Relaxed surfaces of Tl2Pb2Te3 (R-3m)

Miller indices refer to the conventional cell with roughly a = 4.6 Å, c = 41.7 Å. A slab's termination, or an adsorbate's site, needn't be the most stable one. Unless it was free, the lattice is the bulk crystal's, which may come from another functional.

A (0001) slab (2 Pb, 3 Te and 2 Tl atoms), relaxed in r2SCAN+rVV10:
7
Lattice="4.648 0 0 -2.324 4.0253 0 0 0 25.2235" pbc="T T F"
Tl 0 0 7.154
Te 0 2.684 8.933
Pb 2.324 1.342 10.778
Te 0 0 12.612
Pb 0 2.684 14.446
Te 2.324 1.342 16.29
Tl 0 0 18.07
